Computed properties of ScTa3Zr2 (P-62m)

This crystal was modelled from ScHf3Zr2 (P-62m; itself a constructed crystal) by replacing Hf by Ta.

Method
Our DFT code relaxed the cell in r2SCAN, with our DFT code's soft PAW datasets, plane waves to 500 eV, Gaussian smearing of 0.1 eV. A copy was also relaxed with PBEsol (our DFT code).

Computing times, on virtual CPUs of a shared AMD EPYC server
Method | k-points | One run
r2SCAN (our DFT code) | 8×8×7 | 56 s on 1 CPU
r2SCAN (VASP) | 8×8×7 | not given
PBEsol (our DFT code) | 8×8×7 | 37 s on 1 CPU
r2SCAN-L (VASP) | 8×8×7 | not given
r2SCAN+SOC (our DFT code) | 8×8×7 | 2.4 min on 2 CPUs
HSE06 (our DFT code) | 7×7×6 | 57 s on 4 CPUs
sX-LDA (VASP) | 6×6×6 | not given
One run is the wall time to compute the 6-atom cell from scratch, at fixed geometry with those k-points, plus any analysis of its bands, orbitals and charges, which differs between methods. sX-LDA (VASP) takes its exact exchange from every second k-point along each axis.

A machine-learned potential finds that this structure, once disturbed, distorts and gains at least 27 meV per atom. The plasma energy is the unscreened one, from the bands' slopes on the Fermi surface, which was sampled on a fine grid of its own, and not on the k-mesh. It is not the plasmon's energy, which is shifted by transitions between bands. Among metals that have been measured, Drude fits to optical data mostly come within 10% of such values for simple and noble metals. They are up to about 40% lower for transition metals and their compounds, and lower still for strongly correlated ones. The mean over directions is a root mean square. Spin-orbit coupling can matter with Ta: in tests on metals with 5d elements, it lowered the plasma energy by 5% typically and 17% at most. The product ρλ of resistivity and mean free path follows from the Fermi surface alone, which was sampled on a fine grid of its own, and not on the k-mesh. It assumes one mean free path λ for all electrons, and gives neither ρ nor λ by itself. The smaller it is, the less resistivity a thin film's or wire's surfaces add. As a guide to real films it is rough: among metals that have been measured, fits to resistivity against thickness match it for some, and are larger for most, at times tenfold. The mean over directions is a harmonic one, and can be far from the value in any one direction: here the values in the basal plane and along c differ by a factor of up to 1.6. Spin-orbit coupling can matter with Ta: in tests on W and Pt, it raised ρλ by 10 to 25%.

Properties
Property | Method and value
Formation energy (eV/atom) | r2SCAN gives 0.251, PBEsol gives 0.235
Volume per atom (Å³) | r2SCAN gives 20.47, PBEsol gives 19.77
Drude plasma energy (mean over directions), in eV | r2SCAN gives 3.60, PBEsol gives 3.65
Resistivity times mean free path, ρλ (mean over directions), in 10⁻¹⁶ Ω m² | r2SCAN gives 11.5, PBEsol gives 12.0

It has no band gap in r2SCAN, and the states at the Fermi level are mainly Ta d and Zr d. It has none in HSE06 or sX-LDA either.

Stability
At 0 K, PBEsol finds it unstable, with imaginary vibration at the zone centre (down to 47i cm⁻¹). In r2SCAN it is unstable against its elements.

Structure
The crystal is hexagonal (P-62m). Its primitive cell in fractional coordinates:
a, b, c = 5.277, 5.277, 5.092 Å; α, β, γ = 90°, 90°, 120°
Sc 0 0 0
Zr 0.3333 0.6667 0
Zr 0.6667 0.3333 0
Ta 0.3403 0 0.5
Ta 0.6597 0.6597 0.5
Ta 0 0.3403 0.5